Relaxed crystal structures

Lu2Cu3AlS6 (P31m), relaxed in r2SCAN:
{"group": "P31m", "cell": {"a": 6.567, "c": 6.168}, "sites": [["Al", "1a", 0, 0, 0], ["Lu", "2b", "1/3", "2/3", 0.198], ["Cu", "3c", 0.3427, 0, 0.5617], ["S", "3c", 0.3305, 0, 0.9355], ["S", "3c", 0.6707, 0, 0.4346]]}

LiLu3Cu2S6 (P31m), relaxed in r2SCAN:
{"group": "P31m", "cell": {"a": 6.679, "c": 6.194}, "sites": [["Lu", "3c", 0.3371, 0, 0], ["Li", "1a", 0, 0, 0.4229], ["Cu", "2b", "1/3", "2/3", 0.396], ["S", "1a", 0, 0, 0.7895], ["S", "2b", "1/3", "2/3", 0.7688], ["S", "3c", 0.6637, 0, 0.2614]]}

Lu2AgCuS4 (P3m1), relaxed in r2SCAN:
{"group": "P3m1", "cell": {"a": 3.884, "c": 12.842}, "sites": [["Lu", "1a", 0, 0, 0], ["S", "1c", "2/3", "1/3", 0.1251], ["Cu", "1b", "1/3", "2/3", 0.1846], ["S", "1b", "1/3", "2/3", 0.3623], ["Lu", "1a", 0, 0, 0.4705], ["S", "1c", "2/3", "1/3", 0.5914], ["Ag", "1b", "1/3", "2/3", 0.7016], ["S", "1b", "1/3", "2/3", 0.8924]]}

LuCuS2 (P63mc), relaxed in r2SCAN:
{"group": "P6_3mc", "cell": {"a": 3.844, "c": 12.153}, "sites": [["Lu", "2b", "1/3", "2/3", 0], ["S", "2b", "1/3", "2/3", 0.6332], ["Cu", "2a", 0, 0, 0.1965], ["S", "2a", 0, 0, 0.3844]]}

LuCuS2 (P3m1), relaxed in PBEsol:
{"group": "P3m1", "cell": {"a": 3.8, "c": 5.989}, "sites": [["Lu", "1a", 0, 0, 0], ["Cu", "1b", "1/3", "2/3", 0.3872], ["S", "1b", "1/3", "2/3", 0.7656], ["S", "1c", "2/3", "1/3", 0.269]]}

LuCuSeS (P3m1), relaxed in PBEsol:
{"group": "P3m1", "cell": {"a": 3.929, "c": 6.076}, "sites": [["Lu", "1a", 0, 0, 0], ["Cu", "1b", "1/3", "2/3", 0.4109], ["S", "1b", "1/3", "2/3", 0.7823], ["Se", "1c", "2/3", "1/3", 0.2825]]}

Lu3AgCu2S6 (P31m), relaxed in PBEsol:
{"group": "P31m", "cell": {"a": 6.681, "c": 6.102}, "sites": [["Lu", "3c", 0.3362, 0, 0], ["Ag", "1a", 0, 0, 0.3992], ["Cu", "2b", "1/3", "2/3", 0.3912], ["S", "1a", 0, 0, 0.7925], ["S", "2b", "1/3", "2/3", 0.767], ["S", "3c", 0.651, 0, 0.2603]]}

Lu7Ag4Cu3S14 (P3), relaxed in r2SCAN:
{"group": "P3", "cell": {"a": 10.378, "c": 6.353}, "sites": [["Lu", "1b", "1/3", "2/3", 0], ["Lu", "3d", 0.4741, 0.0898, 0.0315], ["Lu", "3d", 0.1913, 0.2423, 0.0365], ["Ag", "1a", 0, 0, 0.4543], ["Ag", "3d", 0.4257, 0.2927, 0.4469], ["Cu", "3d", 0.1451, 0.432, 0.4276], ["S", "1a", 0, 0, 0.8374], ["S", "3d", 0.4268, 0.2837, 0.8295], ["S", "3d", 0.1412, 0.4238, 0.794], ["S", "1c", "2/3", "1/3", 0.2643], ["S", "3d", 0.7961, 0.7587, 0.2799], ["S", "3d", 0.5119, 0.8896, 0.276]]}
